Relaxed point defects in AlP (F-43m)

Each is one defect in a periodic cell, named by the atoms that it adds and removes. Nearby atoms may have rearranged, and its site needn't be the most stable one. Unless it was free, the lattice is the bulk crystal's, which may come from another functional.

One P vacancy (Al27P26, charge +3), relaxed in r2SCAN+rVV10:
53
Lattice="-8.2051 0 8.2051 0 8.2051 8.2051 -8.2051 8.2051 0" pbc="T T T"
Al -2.738 5.466 2.733
Al -0.298 3.039 3.025
Al -5.16 7.897 3.039
P -4.105 4.096 4.092
P -6.875 6.826 4.104
P -9.575 9.528 4.103
Al -2.729 2.736 5.463
Al -5.462 5.462 5.465
Al -0.006 5.465 5.465
Al -8.186 8.214 5.511
Al -2.735 8.197 5.465
Al -5.48 10.926 5.514
P -6.883 4.112 6.819
P -9.576 6.841 6.825
P -4.1 6.835 6.834
P -12.295 9.533 6.823
P -6.831 9.57 6.848
P -9.565 12.301 6.838
Al -5.17 3.036 7.903
Al -0.306 7.9 7.891
Al -8.195 5.518 8.206
Al -10.892 8.215 8.213
Al -5.469 8.2 8.203
Al -8.198 10.927 8.205
Al -2.787 10.93 8.206
Al -5.485 13.624 8.214
Al -10.933 13.668 8.197
P -9.588 4.116 9.516
P -12.304 6.831 9.523
P -6.836 6.849 9.565
P -9.557 9.57 9.571
P -4.115 9.571 9.562
P -12.29 12.317 9.616
P -6.835 12.287 9.568
P -9.574 15.034 9.611
Al -5.477 5.516 10.925
Al -8.199 8.201 10.931
Al -2.779 8.215 10.92
Al -10.888 10.925 10.927
Al -5.471 10.926 10.931
Al -8.186 13.624 10.922
P -9.573 6.84 12.299
P -12.299 9.618 12.311
P -6.841 9.572 12.287
P -14.995 12.319 12.316
P -9.574 12.317 12.305
P -12.305 15.047 12.304
Al -5.482 8.217 13.624
Al -8.195 10.927 13.622
Al -10.941 13.681 13.667
P -9.584 9.62 15.028
P -12.307 12.319 15.031
P -15 15.032 15.029

One P vacancy (Al27P26, charge -3), loosely relaxed in r2SCAN+rVV10:
53
Lattice="-8.2051 0 8.2051 0 8.2051 8.2051 -8.2051 8.2051 0" pbc="T T T"
Al -10.875 8.19 2.726
P -9.451 9.593 3.984
P -4.088 4.09 4.083
P -6.849 6.814 4.098
Al -5.468 5.473 5.44
Al -8.223 8.184 5.435
Al -10.932 10.892 5.447
Al -8.227 2.73 5.497
Al -13.68 8.194 5.514
P -6.845 4.14 6.807
P -4.087 6.836 6.819
P -6.839 9.565 6.82
P -9.574 12.292 6.816
P -9.612 6.866 6.854
P -12.434 9.624 6.941
Al -10.848 2.73 8.206
Al -13.666 5.486 8.201
Al -8.228 5.453 8.197
Al -11.029 8.207 8.223
Al -5.456 8.199 8.189
Al -8.214 10.922 8.194
Al -10.927 13.67 8.213
Al -16.112 8.428 8.436
Al -5.928 2.704 8.505
P -12.347 12.3 9.528
P -9.533 15.058 9.528
P -9.464 4.038 9.618
P -6.831 6.84 9.565
P -12.398 6.891 9.623
P -9.599 9.571 9.573
P -4.074 9.565 9.561
P -6.843 12.291 9.568
Al -15.793 10.693 10.532
Al -14.052 8.453 10.786
Al -10.931 5.459 10.883
Al -8.216 8.193 10.938
Al -11.017 10.931 10.943
Al -5.461 10.919 10.931
Al -8.231 13.676 10.939
Al -13.654 13.658 10.951
P -9.581 6.826 12.304
P -12.353 9.525 12.282
P -6.842 9.567 12.31
P -15.036 12.289 12.273
P -9.601 12.29 12.299
P -12.293 15.071 12.312
Al -13.652 10.942 13.64
Al -10.927 8.256 13.668
Al -16.382 13.658 13.657
Al -10.947 13.669 13.682
P -9.512 9.519 15.074
P -12.286 12.29 15.064
P -15.063 15.037 15.056

One P vacancy (Al27P26, charge +1), relaxed in r2SCAN+rVV10:
53
Lattice="-8.2051 0 8.2051 0 8.2051 8.2051 -8.2051 8.2051 0" pbc="T T T"
Al -2.727 5.465 2.747
Al -5.409 8.154 2.789
P -4.109 4.104 4.088
P -6.852 6.843 4.093
P -9.561 9.559 4.087
Al -2.734 2.761 5.465
Al -5.451 5.464 5.472
Al -0.017 5.468 5.46
Al -8.204 8.207 5.481
Al -2.729 8.197 5.468
Al -5.473 10.939 5.478
P -6.85 4.091 6.84
P -9.575 6.838 6.827
P -4.103 6.848 6.833
P -12.318 9.56 6.843
P -6.835 9.573 6.836
P -9.564 12.309 6.839
Al -5.478 2.73 8.206
Al -8.205 5.479 8.195
Al -2.737 5.468 8.182
Al -10.923 8.206 8.198
Al -5.473 8.204 8.205
Al -0.034 8.183 8.164
Al -8.201 10.933 8.203
Al -2.749 10.941 8.199
Al -5.474 13.658 8.201
P -12.312 6.843 9.549
P -9.562 4.093 9.551
P -6.838 6.837 9.564
P -9.567 9.572 9.566
P -4.104 9.574 9.564
P -12.317 12.296 9.581
P -6.836 12.304 9.566
P -9.562 15.054 9.584
Al -8.199 2.731 10.926
Al -5.47 5.479 10.934
Al -8.198 8.205 10.929
Al -2.75 8.206 10.936
Al -10.924 10.937 10.931
Al -5.471 10.932 10.93
Al -8.2 13.658 10.93
P -9.569 6.848 12.298
P -12.306 9.59 12.303
P -6.837 9.574 12.297
P -15.029 12.298 12.292
P -9.573 12.313 12.3
P -12.307 15.042 12.303
Al -5.469 8.206 13.654
Al -8.203 10.939 13.655
Al -10.939 13.675 13.666
P -9.569 9.593 15.04
P -12.307 12.315 15.032
P -15.027 15.053 15.045

One P vacancy (Al27P26, charge -1), loosely relaxed in r2SCAN+rVV10:
53
Lattice="-8.2051 0 8.2051 0 8.2051 8.2051 -8.2051 8.2051 0" pbc="T T T"
Al -8.206 5.547 2.693
Al -10.877 8.196 2.697
Al -7.808 10.586 2.81
Al -5.736 8.533 2.871
P -4.092 4.098 4.081
P -6.86 6.843 4.149
P -9.54 9.529 4.125
Al -2.731 2.732 5.462
Al -5.46 5.463 5.457
Al -8.23 8.158 5.546
Al -2.732 8.185 5.462
Al -8.209 13.666 5.467
Al -5.419 10.974 5.557
P -6.879 4.099 6.766
P -4.1 6.827 6.841
P -12.337 9.536 6.803
P -9.579 12.306 6.846
P -9.609 6.803 6.91
P -6.836 9.574 6.866
Al -7.943 0.345 8.068
Al -5.855 2.415 8.107
Al -10.865 2.744 8.226
Al -8.209 5.399 8.227
Al -13.671 5.549 8.239
Al -11.005 8.197 8.236
Al -5.461 8.195 8.215
Al -8.21 10.942 8.221
Al -10.949 13.665 8.223
P -12.464 12.163 9.468
P -9.447 15.185 9.465
P -6.836 6.815 9.566
P -9.598 9.575 9.57
P -4.075 9.574 9.562
P -6.836 12.334 9.567
P -9.409 3.951 9.668
P -12.43 6.975 9.674
Al -10.923 5.454 10.908
Al -8.21 8.196 10.916
Al -11.011 10.947 10.909
Al -5.463 10.94 10.912
Al -13.669 13.608 10.908
P -9.614 12.362 12.213
P -12.273 15.009 12.228
P -9.57 6.826 12.29
P -6.837 9.574 12.267
P -12.284 9.611 12.387
P -14.997 12.294 12.356
Al -5.443 8.163 13.593
Al -8.251 10.977 13.574
Al -10.94 13.678 13.671
P -9.592 9.614 14.949
P -15.021 15.057 14.994
P -12.268 12.36 15.126

One P vacancy (Al27P26, charge -2, atomic moments summing to 0.3 μB), relaxed in r2SCAN+rVV10:
53
Lattice="-8.2051 0 8.2051 0 8.2051 8.2051 -8.2051 8.2051 0" pbc="T T T"
Al -10.88 8.204 2.733
P -9.435 9.631 3.957
P -4.095 4.094 4.092
P -6.853 6.8 4.08
Al -8.208 8.205 5.404
Al -8.215 2.703 5.546
Al -5.467 5.479 5.452
Al -13.683 8.213 5.54
Al -10.931 10.913 5.453
P -6.846 4.15 6.838
P -9.61 6.898 6.812
P -4.088 6.852 6.814
P -6.838 9.571 6.808
P -9.571 12.298 6.822
P -12.442 9.652 6.968
Al -10.861 2.705 8.193
Al -8.234 5.514 8.174
Al -2.729 5.476 8.193
Al -11.013 8.214 8.211
Al -5.459 8.212 8.187
Al -8.21 10.922 8.195
Al -5.819 2.799 8.538
Al -16.104 8.242 8.536
P -9.531 4.115 9.56
P -12.341 6.814 9.566
P -6.834 6.863 9.568
P -9.595 9.573 9.571
P -4.078 9.568 9.567
P -12.314 12.345 9.578
P -6.839 12.284 9.571
P -9.558 15.006 9.579
Al -15.981 10.914 10.51
Al -14.023 8.253 10.632
Al -10.934 5.469 10.919
Al -8.213 8.212 10.946
Al -5.463 10.919 10.939
Al -11.013 10.907 10.952
Al -8.24 13.621 10.97
Al -13.643 13.718 10.967
P -12.416 9.475 12.195
P -9.582 6.845 12.309
P -6.838 9.573 12.329
P -9.602 12.242 12.337
P -15.029 12.321 12.265
P -12.284 15.102 12.343
Al -13.662 10.909 13.594
Al -8.194 5.466 13.658
Al -10.932 8.276 13.666
Al -10.944 13.661 13.68
P -12.285 12.242 15.018
P -15.04 15.012 15.066
P -9.459 9.474 15.155
Al -13.647 13.628 16.38

One Al vacancy (Al26P27, charge -3), loosely relaxed in r2SCAN+rVV10:
53
Lattice="-8.2051 0 8.2051 0 8.2051 8.2051 -8.2051 8.2051 0" pbc="T T T"
P -4.108 4.121 4.098
P -6.85 6.845 4.081
P -9.584 9.581 4.091
Al -8.213 8.205 5.448
Al -2.732 2.745 5.473
Al -5.483 5.492 5.472
P -6.836 4.097 6.832
P -9.578 6.834 6.833
P -4.093 6.842 6.842
P -12.318 9.582 6.828
P -6.843 9.574 6.837
P -9.575 12.331 6.837
Al -8.208 5.447 8.205
Al -10.962 8.206 8.199
Al -5.455 8.204 8.209
Al -8.21 10.961 8.203
Al -13.738 10.878 8.268
Al -10.9 13.722 8.281
P -15.156 9.485 9.458
P -9.536 15.117 9.522
P -9.579 4.097 9.577
P -12.328 6.845 9.563
P -6.838 6.833 9.576
P -9.574 9.573 9.571
P -4.099 9.581 9.579
P -12.317 12.292 9.559
P -6.846 12.333 9.566
Al -10.938 5.493 10.931
Al -13.748 8.283 10.868
Al -16.348 10.877 10.877
Al -5.484 10.95 10.93
Al -8.291 13.725 10.889
Al -10.909 16.345 10.903
Al -8.204 8.204 10.961
Al -10.957 10.94 10.959
Al -13.668 13.646 10.95
P -9.57 6.842 12.324
P -12.307 9.545 12.31
P -6.833 9.58 12.315
P -15.06 12.292 12.301
P -9.557 12.29 12.317
P -12.31 15.04 12.308
Al -13.66 10.94 13.659
Al -8.272 10.87 13.743
Al -10.951 13.644 13.666
Al -16.334 13.723 13.721
Al -13.713 16.345 13.711
Al -10.869 8.279 13.75
P -12.301 12.29 15.059
P -15.092 15.117 15.086
P -9.455 9.469 15.166
Al -10.876 10.872 16.347
Al -13.725 13.724 16.329

One Al vacancy (Al26P27, charge -2, atomic moments summing to 0.5 μB), relaxed in r2SCAN+rVV10:
53
Lattice="-8.2051 0 8.2051 0 8.2051 8.2051 -8.2051 8.2051 0" pbc="T T T"
P -4.109 4.118 4.099
P -6.837 6.855 4.083
P -9.563 9.596 4.083
Al -2.742 2.73 5.465
Al -5.488 5.486 5.474
Al -8.209 8.209 5.451
P -6.838 4.094 6.836
P -9.576 6.845 6.837
P -4.094 6.849 6.827
P -12.329 9.596 6.849
P -6.835 9.584 6.83
P -9.585 12.315 6.827
Al -8.207 5.449 8.205
Al -10.961 8.208 8.204
Al -5.456 8.206 8.203
Al -8.211 10.95 8.202
Al -10.935 13.692 8.224
Al -13.759 10.883 8.285
P -15.157 9.464 9.461
P -9.576 4.094 9.576
P -6.839 6.844 9.573
P -12.328 6.854 9.577
P -9.582 9.583 9.578
P -4.093 9.594 9.56
P -12.323 12.301 9.559
P -6.839 12.316 9.574
P -9.567 15.025 9.562
Al -10.937 5.486 10.926
Al -2.697 8.208 10.896
Al -13.743 8.298 10.874
Al -16.331 10.883 10.859
Al -5.476 10.938 10.937
Al -13.671 13.665 10.946
Al -8.232 13.689 10.932
Al -8.209 8.206 10.957
Al -10.963 10.95 10.963
P -9.584 6.848 12.319
P -12.306 9.549 12.311
P -6.852 9.594 12.32
P -15.058 12.301 12.294
P -9.561 12.297 12.326
P -12.309 15.065 12.308
Al -5.516 8.207 13.716
Al -10.873 8.292 13.744
Al -13.655 10.95 13.654
Al -16.39 13.692 13.682
Al -10.948 13.663 13.67
Al -8.284 10.878 13.759
P -12.292 12.297 15.057
P -15.056 15.026 15.052
P -9.454 9.455 15.164
Al -10.859 10.878 16.335
Al -13.686 13.69 16.386

One interstitial P atom (Al27P28, charge +1), loosely relaxed in r2SCAN+rVV10:
55
Lattice="-8.2051 0 8.2051 0 8.2051 8.2051 -8.2051 8.2051 0" pbc="T T T"
P -0.502 1.865 1.559
Al -5.431 2.714 2.719
Al -10.844 8.246 2.721
Al -2.711 5.405 2.805
Al -8.447 11.113 3.497
P -4.104 4.079 4.136
P -6.865 6.905 4.059
P -9.772 9.505 4.456
Al -5.467 5.536 5.41
Al -5.389 10.897 5.511
Al -8.179 8.166 5.572
Al -11.055 10.972 5.666
P -6.828 4.134 6.735
P -4.075 6.858 6.795
P -9.553 6.774 6.885
P -12.34 9.511 6.92
P -6.796 9.574 6.859
P -9.539 12.326 6.864
Al -5.415 2.848 8.083
Al -13.596 5.404 8.195
Al -8.099 5.464 8.185
Al -2.703 5.515 8.191
Al -10.9 8.17 8.234
Al -5.406 8.211 8.203
Al -8.171 10.937 8.219
P -14.899 9.478 9.206
P -12.278 12.334 9.533
P -9.5 15.079 9.526
P -9.452 4.045 9.553
P -12.254 6.775 9.587
P -6.784 6.845 9.558
P -9.543 9.565 9.567
P -4.036 9.577 9.569
P -6.788 12.3 9.568
Al -5.408 5.494 10.904
Al -13.671 8.209 10.886
Al -8.165 8.196 10.917
Al -10.918 10.949 10.898
Al -8.172 13.681 10.893
P -12.309 9.58 12.238
P -9.545 12.322 12.248
P -9.515 6.8 12.275
P -6.78 9.541 12.279
P -12.23 15.039 12.27
P -14.909 12.363 12.393
Al -10.939 8.177 13.568
Al -8.169 10.931 13.574
Al -13.615 16.378 13.637
Al -16.371 13.673 13.693
Al -10.897 13.651 13.653
P -9.53 9.526 14.875
P -12.207 12.262 15.047
P -14.927 14.945 14.976
Al -8.163 8.093 16.175
Al -10.842 10.838 16.353

One interstitial P atom (Al27P28, charge -1), loosely relaxed in r2SCAN+rVV10:
55
Lattice="-8.2051 0 8.2051 0 8.2051 8.2051 -8.2051 8.2051 0" pbc="T T T"
P -7.63 9.254 2.152
Al -5.46 2.72 2.744
Al -2.748 5.465 2.744
Al -10.895 8.192 2.717
Al -0.164 2.988 2.892
P -4.093 4.086 4.112
P -6.803 6.778 4.101
P -9.613 9.572 4.144
Al -8.183 8.189 5.421
Al -8.204 2.734 5.49
Al -10.939 5.476 5.468
Al -5.461 5.466 5.453
Al -13.694 8.192 5.52
Al -10.936 10.918 5.47
Al -8.211 13.671 5.485
P -6.868 4.182 6.811
P -4.094 6.837 6.827
P -9.581 6.87 6.824
P -12.262 9.573 6.794
P -6.839 9.573 6.812
P -9.579 12.292 6.827
Al -5.306 2.988 8.041
Al -10.921 2.735 8.203
Al -8.209 5.536 8.199
Al -10.982 8.19 8.222
Al -5.451 8.224 8.186
Al -8.213 10.924 8.196
Al -10.925 13.67 8.196
Al -5.469 13.652 8.205
Al -16.367 8.216 8.256
P -14.249 9.253 8.778
P -9.6 4.182 9.539
P -9.58 14.984 9.541
P -12.297 6.776 9.602
P -6.836 6.888 9.571
P -9.594 9.572 9.571
P -4.079 9.575 9.572
P -6.837 12.274 9.571
P -12.281 12.385 9.601
Al -5.463 5.536 10.944
Al -13.722 8.215 10.882
Al -10.959 10.938 10.938
Al -8.205 13.652 10.938
Al -8.219 8.223 10.958
P -9.581 6.838 12.316
P -12.336 9.565 12.276
P -6.835 9.574 12.333
P -9.58 12.296 12.314
P -15.012 12.385 12.33
P -12.298 15.076 12.318
Al -10.941 8.223 13.673
Al -13.676 10.937 13.652
P -12.301 12.297 15.031
P -15.076 14.987 15.043
P -9.547 9.566 15.067

One interstitial P atom (Al27P28, charge -3), relaxed in r2SCAN+rVV10:
55
Lattice="-8.2051 0 8.2051 0 8.2051 8.2051 -8.2051 8.2051 0" pbc="T T T"
Al -2.761 2.761 0.022
Al -5.491 5.467 0.049
Al -2.725 0.054 2.732
Al -8.159 5.465 2.722
Al -5.48 8.147 2.728
Al -0.016 2.756 2.767
P -4.104 4.117 4.102
P -6.855 6.844 4.107
P -9.562 9.583 4.112
Al -8.195 2.766 5.437
Al -5.479 0.054 5.479
Al -5.481 5.48 5.482
Al -0.039 5.458 5.485
Al -8.219 8.184 5.485
Al -2.736 8.156 5.47
Al -10.932 10.952 5.478
P -6.852 4.105 6.846
P -9.602 6.8 6.812
P -6.841 9.547 6.847
P -12.301 9.581 6.847
P -4.101 6.842 6.857
P -9.558 12.3 6.852
Al -8.211 0.044 8.202
Al -5.449 2.752 8.182
Al -8.199 5.493 8.213
Al -2.716 5.46 8.167
Al -10.928 8.185 8.194
Al -5.482 8.181 8.226
Al -8.205 10.918 8.209
P -12.264 12.314 9.409
P -9.559 4.105 9.567
P -12.307 6.844 9.556
P -6.791 6.789 9.62
P -9.566 9.546 9.573
P -15.03 9.595 9.586
P -4.109 9.581 9.564
P -6.854 12.3 9.56
P -9.563 15.067 9.565
Al -10.93 5.48 10.931
Al -8.185 8.18 10.93
Al -5.48 10.951 10.934
Al -10.975 10.917 10.963
Al -13.575 13.618 11.032
P -9.556 6.843 12.31
P -12.319 9.34 12.299
P -6.851 9.584 12.303
P -12.293 12.215 12.327
P -9.428 12.334 12.253
P -12.303 15.257 12.315
P -15.189 12.316 12.359
Al -11.021 13.636 13.607
Al -13.642 10.916 13.657
P -9.597 9.602 15.021
P -15.055 15.067 15.052
P -12.359 12.33 15.211

One interstitial P atom (Al27P28, charge -2, atomic moments summing to 0.4 μB), loosely relaxed in r2SCAN+rVV10:
55
Lattice="-8.2051 0 8.2051 0 8.2051 8.2051 -8.2051 8.2051 0" pbc="T T T"
Al -2.732 2.751 0.067
Al -5.523 5.474 0.094
Al -2.71 0.083 2.748
Al -5.512 8.113 2.731
P -4.108 4.116 4.102
P -6.898 6.806 4.102
P -9.525 9.61 4.115
Al -5.51 0.092 5.471
Al -2.731 2.738 5.468
Al -5.497 5.471 5.472
Al -2.719 8.127 5.462
Al -8.205 8.198 5.49
P -6.902 4.104 6.808
P -9.584 6.83 6.84
P -4.11 6.832 6.84
P -12.308 9.58 6.84
P -6.822 9.561 6.846
P -9.529 12.296 6.803
Al -5.498 2.74 8.134
Al -2.698 5.458 8.125
Al -8.222 0.021 8.2
Al -8.194 5.491 8.224
Al -10.941 8.194 8.201
Al -5.473 8.188 8.219
Al -8.199 10.921 8.2
P -12.277 12.294 9.332
P -9.523 4.1 9.604
P -12.304 6.837 9.572
P -6.782 6.803 9.61
P -9.561 9.546 9.557
P -15.027 9.572 9.57
P -4.109 9.578 9.576
P -6.888 12.298 9.605
P -9.6 15.067 9.561
Al -10.923 5.472 10.939
Al -8.19 8.178 10.923
Al -11.06 10.864 10.882
Al -5.485 10.944 10.944
Al -8.258 13.652 10.942
Al -16.344 10.967 10.986
Al -13.481 13.662 10.963
P -9.524 6.806 12.313
P -12.323 9.314 12.288
P -6.898 9.612 12.299
P -15.001 12.309 12.346
P -12.205 12.269 12.335
P -9.609 12.331 12.262
P -12.31 15.304 12.326
Al -8.284 10.978 13.626
Al -13.529 10.892 13.708
Al -16.356 13.645 13.668
Al -11.091 13.724 13.718
P -9.616 9.587 15.034
P -15.035 15.07 15.057
P -12.355 12.33 15.29

One interstitial Al atom (Al28P27, charge +3), relaxed in r2SCAN+rVV10:
55
Lattice="-8.2051 0 8.2051 0 8.2051 8.2051 -8.2051 8.2051 0" pbc="T T T"
Al -0.056 0.048 0.06
Al -2.671 2.662 0.068
Al -5.464 5.47 0.163
Al -2.678 0.048 2.681
Al -0.064 2.664 2.675
Al -5.464 2.749 2.752
Al -8.191 5.472 2.755
Al -2.752 5.46 2.754
Al -5.477 8.186 2.757
P -4.106 4.104 4.109
P -6.832 6.83 4.113
P -9.575 9.567 4.129
Al -5.472 0.162 5.471
Al -8.193 2.748 5.478
Al -2.749 2.748 5.468
Al -10.785 5.469 5.482
Al -5.47 5.46 5.474
Al -0.161 5.473 5.465
Al -8.187 8.185 5.468
Al -2.755 8.187 5.479
Al -5.47 10.784 5.474
P -6.837 4.104 6.838
P -4.11 6.831 6.834
P -9.556 6.864 6.867
P -12.285 9.594 6.864
P -6.858 9.558 6.859
P -9.59 12.292 6.857
Al -5.477 2.748 8.194
Al -8.191 5.46 8.191
Al -2.753 5.472 8.192
Al -10.93 8.219 8.221
Al -5.465 8.186 8.188
Al -8.211 10.938 8.213
P -9.573 4.126 9.576
P -12.282 6.864 9.596
P -6.867 6.866 9.553
P -15.02 9.568 9.575
P -9.575 9.589 9.574
P -4.128 9.566 9.578
P -12.294 12.292 9.559
P -6.856 12.291 9.593
P -9.574 15.019 9.575
Al -5.481 5.472 10.784
Al -8.22 8.22 10.929
Al -10.938 10.937 10.937
P -9.595 6.866 12.282
P -12.29 9.558 12.291
P -6.865 9.596 12.284
P -15.033 12.319 12.324
P -9.559 12.291 12.294
P -12.329 15.023 12.331
Al -13.677 13.672 13.679
P -9.572 9.567 15.022
P -12.319 12.316 15.038
P -15.023 15.023 15.026

P in place of one Al atom (Al63P65, charge +2), relaxed in r2SCAN+rVV10:
128
Lattice="-10.9402 0 10.9402 0 10.9402 10.9402 -10.9402 10.9402 0" pbc="T T T"
Al -5.471 5.47 0.014
Al -2.746 2.747 0.054
Al -8.194 8.194 0.058
Al -2.743 0.055 2.744
Al -5.479 2.742 2.744
Al -0.054 2.746 2.747
Al -8.194 5.457 2.746
Al -2.744 5.477 2.745
Al -10.882 8.193 2.747
Al -5.459 8.191 2.747
Al -8.191 10.883 2.749
P -4.102 4.1 4.103
P -6.835 6.833 4.105
P -9.572 9.574 4.121
P -12.302 12.304 4.119
Al -5.47 0.01 5.47
Al -8.195 2.742 5.461
Al -2.743 2.741 5.481
Al -10.926 5.47 5.469
Al -5.469 5.464 5.471
Al -0.013 5.47 5.472
Al -13.671 8.212 5.475
Al -8.193 8.191 5.481
Al -2.746 8.191 5.46
Al -10.938 10.939 5.499
Al -5.47 10.924 5.47
Al -8.208 13.674 5.479
P -6.837 4.1 6.838
P -9.573 6.841 6.843
P -4.102 6.834 6.837
P -12.309 9.571 6.843
P -6.842 9.573 6.843
P -15.038 12.305 6.843
P -9.568 12.311 6.843
P -12.305 15.037 6.843
Al -8.196 0.054 8.196
Al -10.886 2.747 8.193
Al -5.46 2.741 8.197
Al -13.673 5.48 8.207
Al -8.194 5.477 8.196
Al -2.744 5.457 8.196
Al -16.406 8.211 8.209
Al -10.936 8.21 8.211
Al -5.479 8.191 8.194
Al -0.057 8.194 8.194
Al -13.669 10.942 8.212
Al -8.21 10.936 8.211
Al -2.749 10.884 8.191
Al -10.942 13.668 8.212
Al -5.479 13.675 8.208
Al -8.21 16.406 8.21
P -9.576 4.119 9.576
P -12.31 6.844 9.57
P -6.842 6.841 9.574
P -15.038 9.571 9.571
P -9.573 9.574 9.574
P -4.12 9.575 9.573
P -17.762 12.304 9.578
P -12.306 12.306 9.575
P -6.842 12.312 9.569
P -15.038 15.037 9.575
P -9.569 15.039 9.57
P -12.305 17.761 9.575
P -10.941 0.005 10.94
Al -8.194 2.746 10.887
Al -10.94 5.498 10.94
Al -5.468 5.47 10.928
Al -13.67 8.21 10.944
Al -8.209 8.21 10.937
Al -2.746 8.194 10.883
Al -16.382 10.939 10.942
Al -10.939 10.939 10.941
Al -5.498 10.94 10.938
Al -13.669 13.668 10.939
Al -8.21 13.669 10.943
Al -10.939 16.382 10.941
P -20.579 12.238 12.241
P -12.235 20.581 12.237
P -12.304 4.118 12.304
P -15.037 6.841 12.307
P -9.57 6.844 12.31
P -17.76 9.574 12.308
P -12.306 9.575 12.307
P -6.842 9.571 12.309
P -15.038 12.311 12.312
P -9.574 12.307 12.306
P -4.118 12.305 12.303
P -17.793 15.029 12.311
P -12.31 15.039 12.311
P -6.841 15.037 12.306
P -15.024 17.797 12.31
P -9.574 17.76 12.307
Al -8.208 5.479 13.673
Al -10.943 8.21 13.67
Al -5.474 8.211 13.671
Al -13.67 10.936 13.67
Al -8.21 10.942 13.67
Al -16.402 13.674 13.672
Al -10.937 13.669 13.669
Al -13.67 16.406 13.67
P -12.307 6.841 15.038
P -15.038 9.573 15.038
P -9.571 9.571 15.038
P -17.793 12.314 15.028
P -12.312 12.311 15.037
P -6.841 12.306 15.038
P -20.509 15.029 15.028
P -15.044 15.049 15.043
P -9.574 15.037 15.038
P -17.777 17.783 15.043
P -12.31 17.797 15.025
P -15.025 20.513 15.025
Al -8.209 8.211 16.406
Al -10.942 10.94 16.382
Al -13.672 13.675 16.401
Al -16.411 16.416 16.41
P -12.307 9.575 17.76
P -15.028 12.315 17.792
P -9.578 12.305 17.762
P -17.777 15.049 17.776
P -12.312 15.03 17.792
P -20.51 17.797 17.796
P -15.044 17.783 17.776
P -17.795 20.513 17.795
P -15.028 15.03 20.508
P -17.796 17.797 20.511
P -12.241 12.24 20.578
P -20.584 20.582 20.585
